Relaxed surfaces of Al2O3 (C2/c)

Miller indices refer to the conventional cell with roughly a = 7.9 Å, b = 7.9 Å, c = 12.5 Å, beta = 108.4°. A slab's termination, or an adsorbate's site, needn't be the most stable one. Unless it was free, the lattice is the bulk crystal's, which may come from another functional.

A (001) slab (32 Al and 48 O atoms), relaxed in r2SCAN:
80
Lattice="7.9172 0 0 0 7.9297 0 0 0 25.6318" pbc="T T F"
O 4.316 4.348 7.438
O 0.12 0.149 7.725
O 7.762 3.849 7.829
O 3.819 7.799 7.829
O 6.025 2.044 7.918
O 2.015 6.062 7.92
O 1.805 1.833 8.001
Al 5.896 3.901 8.012
Al 3.875 5.931 8.012
Al 7.889 1.994 8.081
Al 1.964 7.927 8.077
O 5.921 5.955 8.298
Al 4.802 1.062 8.738
Al 1.028 4.84 8.739
Al 7.111 7.15 8.798
Al 2.016 2.041 9.79
O 5.913 0.016 9.875
O 1.988 0.131 9.909
O 3.873 1.947 9.939
O 0.108 2.018 9.918
O 1.918 3.907 9.934
O 5.948 3.923 9.902
O 3.902 5.974 9.901
O 7.899 5.952 9.881
Al 5.587 5.606 10.07
Al 7.011 2.994 10.901
Al 2.968 7.043 10.882
Al 5.994 0.088 11.728
Al 4.022 2.103 11.74
Al 2.078 4.063 11.72
O 2.098 2.125 11.798
Al 0.059 6.034 11.753
O 5.984 6.022 11.806
O 4.069 0.13 11.922
O 5.9 1.958 11.907
O 0.101 4.13 11.921
O 1.929 5.963 11.911
O 7.809 7.847 11.915
O 3.907 3.937 11.992
Al 0.969 1.063 12.691
Al 4.928 4.999 12.941
O 7.866 2.125 13.64
O 5.887 0.1 13.721
O 4.059 1.932 13.711
O 1.942 4.105 13.724
O 0.111 5.932 13.71
O 3.85 6.145 13.717
O 2.026 0.04 13.826
O 6.057 3.937 13.834
Al 4.018 0.029 13.879
Al 6.037 1.999 13.912
Al 0.063 3.959 13.892
Al 2.036 5.974 13.904
Al 3.052 3.068 14.731
Al 6.926 6.949 14.75
Al 1.628 0.456 15.562
O 7.86 0.088 15.731
O 1.989 2.14 15.729
O 5.877 2.156 15.698
O 4.066 4.045 15.714
O 7.831 4.116 15.693
O 5.947 5.931 15.723
O 3.94 0.111 15.751
Al 5.974 4.022 15.841
O 1.955 6.046 15.757
Al 3.153 6.842 16.834
Al 4.986 1.222 16.893
Al 0.843 5 16.894
O 1.962 0.108 17.334
Al 7.834 0.131 17.62
Al 1.938 2.162 17.619
Al 3.93 4.068 17.551
O 5.764 4.229 17.631
Al 5.923 6.065 17.555
O 5.973 0.001 17.712
O 2.067 4.018 17.714
O 3.803 2.213 17.802
O 7.778 6.193 17.803
O 4.079 5.913 17.907
O 0.358 1.714 18.194

A (001) slab (16 Al and 24 O atoms), relaxed in r2SCAN with the first 13 atoms held:
40
Lattice="5.6027 0 0 0.0089 5.6027 0 0 0 24.7486" pbc="T T F"
O 4.093 1.384 10.917
O 4.103 4.23 10.909
Al 2.801 0 10.966
O 1.509 1.373 11.024
O 1.519 4.219 11.015
Al 4.1 2.811 11.933
Al 1.272 1.376 12.839
Al 1.273 4.22 12.816
O 2.661 5.597 12.884
O 0.018 2.796 12.951
O 2.621 2.794 13.015
O 0.084 5.598 13.029
Al 4.166 5.567 13.894
O 1.476 1.569 7.004
O 1.478 4.031 7.004
O 4.276 1.601 7.15
Al 0.072 2.8 7.136
Al 2.881 2.8 7.15
O 4.277 4.001 7.149
Al 1.44 5.602 7.852
O 5.574 0 8.889
O 2.921 0.002 9.044
Al 4.325 1.342 8.995
O 2.954 2.801 9.004
Al 4.33 4.264 8.99
O 5.589 2.8 9.057
Al 1.49 2.793 9.988
Al 2.755 2.846 14.842
O 1.351 1.609 14.904
Al 5.497 2.862 14.911
O 1.327 4.098 14.914
O 4.121 4.078 14.883
O 4.113 1.434 14.96
Al 1.675 4.529 16.63
Al 4.414 0.952 16.712
Al 1.397 1.518 16.752
O 5.433 2.441 16.82
O 2.466 2.957 16.858
O 0.302 0.004 17.074
O 2.789 0.303 17.061
